Relaxed structures from a DFT study of the aqueous cleavage of the Si-H bond of Si(SiH3)(NH2)(OH)-H (a cluster model of silicon with nitrogen) by water; 3 further explicit waters

They can include metastable forms and fragments. Learned potentials proposed many of the starting structures.

The reactants' complex (15 H, 1 N, 5 O and 2 Si atoms, singlet), relaxed in B3LYP-D4 in a continuum of water:
23
pbc="F F F"
N 1.114 -0.493 2.107
Si 2.138 0.087 0.824
O 1.735 1.639 0.428
Si 1.905 -1.397 -0.988
H 3.562 0.203 1.235
O -2.466 -1.328 -0.282
O -1.694 0.366 -2.295
O -0.769 2.15 -0.474
O -1.544 0.419 1.6
H 1.296 -0.13 3.046
H 0.985 -1.504 2.172
H -3.425 -1.422 -0.181
H 2.751 -0.946 -2.125
H 2.336 -2.771 -0.608
H 0.496 -1.467 -1.457
H -2.003 -0.306 -1.636
H -0.633 0.087 1.814
H -0.961 -0.064 -2.761
H -1.086 1.57 -1.217
H 0.829 1.831 0.071
H -1.007 3.058 -0.713
H -2.181 -0.738 0.465
H -1.377 1.156 0.975

The products' complex (15 H, 1 N, 5 O and 2 Si atoms, singlet), relaxed in B3LYP-D4 in a continuum of water:
23
pbc="F F F"
N -1.923 -0.738 1.678
Si -0.16 -0.526 0.646
O 1.392 -0.229 -0.144
Si 0.305 -2.821 0.948
H -1.262 3.605 -0.097
O 0.2 0.571 1.869
O 1.867 2.21 -1.221
O -0.112 1.201 -2.863
O -1.15 -0.058 -0.613
H -1.791 -1.064 2.64
H -2.415 0.16 1.737
H 1.561 -0.775 -0.926
H 0.814 -3.426 -0.317
H 1.379 -3.005 1.967
H -0.853 -3.65 1.393
H 1.085 0.956 1.788
H -2.563 -1.394 1.222
H 1.779 1.339 -0.75
H 2.776 2.228 -1.556
H 0.286 0.616 -3.525
H 0.653 1.64 -2.418
H -0.713 0.306 -1.418
H -1.153 2.855 -0.038

An intermediate (15 H, 1 N, 5 O and 2 Si atoms, singlet), relaxed in B3LYP-D4 in a continuum of water:
23
pbc="F F F"
N -2.608 1.151 -1.219
Si -0.927 -0.031 -0.711
O -0.317 1.42 -0.141
Si -0.614 -0.535 -2.994
H -1.923 -0.789 0.088
O 2.24 -0.011 3.238
O 0.368 -1.094 -0.156
O 0.403 -1.841 2.417
O 2.183 1.555 0.989
H -3.353 0.604 -1.662
H -3.01 1.564 -0.372
H 1.882 0.46 4.006
H 0.839 -0.503 -3.333
H -1.307 0.383 -3.945
H -1.091 -1.914 -3.306
H 2.239 0.994 1.804
H -2.391 1.929 -1.85
H 1.267 -0.87 -0.441
H 0.385 -1.609 1.447
H 1.566 -0.706 3.02
H 0.705 -2.761 2.455
H 0.585 1.387 0.262
H 2.88 1.218 0.406

A reactant or product on its own (7 H, 1 N, 2 O and 2 Si atoms, singlet), relaxed in B3LYP-D4 in a continuum of water:
12
pbc="F F F"
N 0.012 -1.252 1.415
Si 0.465 -0.082 0.256
O 1.667 -0.844 -0.594
O 0.981 1.28 1.043
Si -1.197 0.716 -1.196
H -0.638 -0.998 2.157
H -0.132 -2.219 1.128
H 1.969 -0.444 -1.424
H 1.612 1.177 1.774
H -1.779 -0.409 -1.976
H -0.665 1.717 -2.161
H -2.295 1.359 -0.424
